Relaxed surfaces of La2GeS (R-3m)

Miller indices refer to the conventional cell with roughly a = 4.3 Å, c = 21.1 Å. A slab's termination, or an adsorbate's site, needn't be the most stable one. Unless it was free, the lattice is the bulk crystal's, which may come from another functional.

A (10-14) slab (3 Ge, 6 La and 3 S atoms), relaxed in RPBE:
12
Lattice="4.3638 0 0 0 8.702 0 0 0 21.8069" pbc="T T F"
Ge 2.182 2.069 7.792
La 0 4.285 7.908
S 2.182 6.498 7.9
La 0 8.654 7.942
La 2.182 2.173 10.879
Ge 0 4.325 10.903
La 2.182 6.478 10.928
S 0 8.676 10.903
S 2.182 2.153 13.907
La 0 4.365 13.899
La 0 8.698 13.865
Ge 2.182 6.582 14.015

A (10-14) slab with H added as an adsorbate (6 Ge, 1 H, 12 La and 6 S atoms), relaxed in RPBE with the first 16 atoms held:
25
Lattice="-8.7276 0 0 -4.3638 -8.702 0 0 0 21.8069" pbc="T T F"
Ge -10.91 -6.633 6.542
Ge -6.546 -6.633 6.542
La -8.728 -4.417 6.658
La -4.364 -4.417 6.658
S -6.546 -2.204 6.65
S -2.182 -2.204 6.65
La -8.728 -0.048 6.692
La -4.364 -0.048 6.692
La -10.91 -6.529 9.629
La -6.546 -6.529 9.629
Ge -8.728 -4.377 9.653
Ge -4.364 -4.377 9.653
La -6.546 -2.224 9.678
La -2.182 -2.224 9.678
S -8.728 -0.026 9.653
S -4.364 -0.026 9.653
La -13.043 -8.649 12.593
La -8.68 -4.403 12.643
La -4.367 -4.33 12.634
La -4.371 -0.024 12.592
S -10.877 -6.568 12.675
S -6.522 -6.553 12.68
Ge -6.563 -2.124 12.784
Ge -2.09 -2.139 12.869
H -3.627 -2.134 13.573

A (10-14) slab with H added as an adsorbate (6 Ge, 1 H, 12 La and 6 S atoms), relaxed in RPBE with the first 16 atoms held:
25
Lattice="-8.7276 0 0 -4.3638 -8.702 0 0 0 21.8069" pbc="T T F"
Ge -10.91 -6.633 6.542
Ge -6.546 -6.633 6.542
La -8.728 -4.417 6.658
La -4.364 -4.417 6.658
S -6.546 -2.204 6.65
S -2.182 -2.204 6.65
La -8.728 -0.048 6.692
La -4.364 -0.048 6.692
La -10.91 -6.529 9.629
La -6.546 -6.529 9.629
Ge -8.728 -4.377 9.653
Ge -4.364 -4.377 9.653
La -6.546 -2.224 9.678
La -2.182 -2.224 9.678
S -8.728 -0.026 9.653
S -4.364 -0.026 9.653
La -8.728 -8.679 12.596
La -4.364 -8.691 12.607
La -8.728 -4.36 12.649
La -4.364 -4.372 12.641
S -10.911 -6.556 12.67
S -6.545 -6.556 12.67
Ge -6.527 -2.129 12.836
Ge -2.201 -2.129 12.836
H -4.364 -2.152 13.273
